Relaxed surfaces of SrSc2F8 (C2/m)

Miller indices refer to the conventional cell with roughly a = 6.5 Å, b = 9.8 Å, c = 4.0 Å, beta = 100.1°. A slab's termination, or an adsorbate's site, needn't be the most stable one. Unless it was free, the lattice is the bulk crystal's, which may come from another functional.

A (100) slab (32 F, 8 Sc and 4 Sr atoms), relaxed in r2SCAN:
44
Lattice="4.0257 0 0 0 9.7833 0 0 0 27.511" pbc="T T F"
F 2.018 1.549 7.715
F 2.018 8.234 7.715
F 1.467 4.892 7.952
Sr 3.97 0 8.752
F 0.001 2.635 8.849
F 0.001 7.149 8.849
Sc 2.02 3.154 8.963
Sc 2.02 6.629 8.963
F 3.114 4.892 9.685
F 2.096 1.354 10.157
F 2.096 8.429 10.157
F 1.374 3.528 10.915
F 1.374 6.255 10.915
F 0.434 0 11.406
Sc 1.427 1.713 12.134
Sc 1.427 8.07 12.134
F 3.445 2.353 12.157
Sr 3.453 4.892 12.177
F 3.445 7.43 12.157
F 2.432 0 12.814
F 1.483 3.539 13.361
F 1.483 6.244 13.361
F 0.825 1.353 14.15
F 0.825 8.43 14.15
F 3.902 4.892 14.697
Sr 2.882 0 15.334
F 2.889 2.538 15.354
Sc 0.881 3.179 15.377
Sc 0.881 6.605 15.377
F 2.889 7.245 15.354
F 1.875 4.892 16.105
F 0.934 1.363 16.596
F 0.934 8.42 16.596
F 0.213 3.537 17.354
F 0.213 6.246 17.354
F 3.22 0 17.826
Sc 0.289 1.738 18.548
Sc 0.289 8.045 18.548
F 2.307 2.257 18.662
F 2.307 7.526 18.662
Sr 2.364 4.892 18.759
F 0.842 0 19.559
F 0.29 3.342 19.796
F 0.29 6.441 19.796

A (111) slab (32 F, 8 Sc and 4 Sr atoms), relaxed in r2SCAN:
44
Lattice="5.886 0 0 1.853 7.2129 0 0 0 26.6765" pbc="T T F"
F 6.533 3.153 7.254
F 4.339 0.309 7.743
F 3.615 2.773 8.032
F 4.156 5.753 8.112
Sc 5.391 1.987 8.309
F 1.143 0.792 8.623
Sr 2.178 4.511 8.724
Sc 2.927 0.019 9.251
F 6.039 3.328 9.737
F 6.175 5.833 9.942
F 4.623 1.091 10.06
F 3.751 5.959 10.617
F 3.588 3.422 10.666
F 2.125 1.282 10.958
Sc 5.29 4.438 11.337
F 1.572 4.602 11.625
Sr 0.047 0.028 11.904
F 6.146 2.674 12.212
Sc 2.429 2.802 12.334
F 5.569 6.119 12.546
F 3.899 1.434 13.035
F 4.139 3.893 12.971
F 1.596 1.233 13.641
F 3.208 5.987 13.705
F 1.778 3.76 14.131
Sc 4.919 7.077 14.342
F 7.088 7.206 14.465
Sr 5.447 2.639 14.772
F 5.775 5.278 15.052
Sc 2.058 5.442 15.339
F 3.37 1.385 15.718
F 3.76 6.457 16.01
F 3.596 3.92 16.059
F 0.871 1.576 16.617
F 1.173 4.047 16.734
F 7.194 6.552 16.94
Sc 2.567 2.648 17.425
Sr 5.169 5.369 17.953
F 4.351 1.874 18.053
Sc 5.99 0.68 18.368
F 3.192 4.127 18.565
F 3.732 7.107 18.644
F 1.155 2.358 18.933
F 6.7 6.727 19.423

A (13-1) slab (80 F, 20 Sc and 10 Sr atoms), relaxed in r2SCAN:
110
Lattice="7.4471 0 0 2.0227 13.9761 0 0 0 27.5966" pbc="T T F"
F 8.679 11.629 7.335
F 5.144 1.005 7.352
Sr 9.45 13.929 7.815
F 7.619 2.354 7.861
F 7.012 9.287 7.867
F 2.473 0.022 8.116
F 5.317 4.381 8.143
F 4.435 6.94 8.065
F 6.323 11.955 8.536
F 4.111 9.847 8.728
Sc 5.438 8.4 8.842
Sc 4.03 0.997 8.928
Sc 7.874 10.821 8.931
Sc 6.841 3.646 9.067
F 0.897 4.941 9.38
F 2.702 2.445 9.531
F 6.853 7.166 9.646
F 2.097 12.09 9.598
F 7.725 13.954 9.63
Sr 3.566 5.222 9.735
F 5.313 2.457 9.863
Sr 4.544 11.813 10.115
F 0.721 0.39 10.226
F 6.275 9.753 10.204
F 1.951 7.024 10.369
F 1.55 9.634 10.354
F 4.286 7.736 10.467
F 6.078 4.862 10.649
F 3.192 0.216 10.659
F 7.754 2.83 10.79
F 7.451 11.736 10.823
Sc 7.615 6.234 11.253
Sc 8.699 13.284 11.345
Sc 1.889 1.674 11.452
Sc 2.783 8.545 11.52
F 3.399 3.01 11.927
F 4.227 10.013 11.88
F 1.76 5.114 11.975
F 2.901 12.259 12.037
F 6.123 7.423 12.139
F 5.193 0.572 12.154
F 0.238 0.751 12.546
Sr 5.941 2.951 12.503
F 8.561 7.739 12.501
F 4.272 5.229 12.632
Sr 6.985 9.91 12.585
F 5.38 12.093 12.688
F 6.765 5.269 13.031
F 2.115 9.91 13.048
F 1.268 2.857 13.142
F 7.813 12.395 13.073
F 2.777 0.755 13.197
F 3.69 7.703 13.205
Sc 2.657 4.316 13.683
Sc 3.656 11.256 13.707
Sc 5.358 6.551 13.914
Sc 6.381 13.587 13.889
F 4.325 3.165 14.392
F 5.238 10.113 14.4
F 5.9 0.958 14.549
F 6.747 8.011 14.455
F 2.225 12.449 14.523
F 1.25 5.599 14.565
F 4.658 12.75 14.909
Sr 1.03 0.957 15.012
F 3.743 5.638 14.964
F 6.901 3.129 15.096
Sr 2.074 7.916 15.093
F 7.777 10.116 15.051
F 2.822 10.295 15.443
F 1.891 3.445 15.458
F 6.255 5.753 15.622
F 7.137 12.584 15.56
F 3.788 0.854 15.717
F 4.616 7.858 15.67
Sc 5.232 2.323 16.076
Sc 6.126 9.193 16.145
Sc 7.847 4.634 16.344
Sc 8.785 11.559 16.252
F 7.708 8.038 16.807
F 2.586 13.107 16.773
F 1.937 6.005 16.947
F 4.822 10.651 16.937
F 3.729 3.132 17.129
F 6.465 1.234 17.243
F 6.064 3.843 17.227
F 1.74 1.114 17.393
F 7.294 10.478 17.371
Sr 5.494 13.031 17.481
F 2.701 8.411 17.733
Sr 4.449 5.646 17.861
F 1.162 3.701 17.951
F 2.313 10.889 17.967
F 7.941 12.753 17.998
F 5.313 8.423 18.065
F 7.118 5.926 18.217
Sc 1.174 7.221 18.529
Sc 0.141 0.046 18.665
Sc 3.985 9.87 18.669
Sc 2.577 2.467 18.754
F 3.904 1.02 18.869
F 3.714 12.889 19.06
F 3.58 3.928 19.532
F 2.698 6.486 19.453
F 5.542 10.845 19.481
F 1.003 1.58 19.73
F 7.843 8.513 19.736
Sr 8.035 10.914 19.781
F 2.871 9.863 20.244
F 8.806 13.215 20.262

A (001) slab (48 F, 12 Sc and 6 Sr atoms), relaxed in r2SCAN:
66
Lattice="6.5473 0 0 0 9.7833 0 0 0 27.291" pbc="T T F"
F 5.461 3.598 7.784
F 3.071 7.458 7.794
F 5.787 6.304 7.926
Sr 3.569 5.161 7.952
F 2.611 0.209 8.505
F 1.631 3.22 8.723
F 4.834 1.456 9.291
Sc 6.11 3 9.522
F 1.742 6.249 9.581
Sc 2.914 8.201 9.605
F 4.975 8.486 9.565
Sc 2.817 1.759 9.73
Sc 6.231 6.823 9.724
F 3.882 3.637 9.849
F 0.885 8.509 9.882
F 4.192 6.252 10.032
F 0.762 1.405 10.074
F 6.473 4.809 10.286
F 3.377 0.132 10.838
Sr 5.798 0.073 11.587
F 2.475 2.512 11.627
F 5.631 2.608 11.604
F 2.624 7.566 11.69
Sr 2.679 5.06 11.757
F 5.964 7.331 11.753
F 1.659 0.094 12.545
F 5.107 5.005 12.513
F 0.952 3.598 13.278
F 4.185 1.466 13.399
F 1.126 6.322 13.428
F 4.345 8.58 13.442
Sc 2.131 1.825 13.592
Sc 5.449 3.263 13.622
Sc 5.578 6.717 13.699
Sc 2.26 8.155 13.669
F 3.365 3.688 13.849
F 0.036 1.43 13.863
F 3.525 6.358 13.892
F 0.21 8.49 14.013
F 6.05 4.985 14.746
F 2.602 0.114 14.778
Sr 5.03 0.168 15.534
F 1.745 2.439 15.538
F 5.085 2.674 15.601
Sr 1.911 4.965 15.705
F 5.235 7.404 15.664
F 2.078 7.5 15.687
F 4.333 5.023 16.453
F 1.236 9.701 17.005
F 0.4 6.297 17.217
F 3.517 1.36 17.259
F 0.277 3.618 17.409
F 3.827 8.529 17.442
Sc 1.478 1.931 17.567
Sc 4.893 6.651 17.561
F 5.967 1.357 17.71
Sc 4.795 3.31 17.686
F 2.734 3.594 17.726
Sc 1.599 7.892 17.769
F 2.875 6.347 18
F 6.078 8.112 18.568
F 5.098 5.1 18.786
Sr 4.141 0.269 19.339
F 1.923 1.413 19.365
F 4.638 2.566 19.497
F 2.249 8.489 19.507
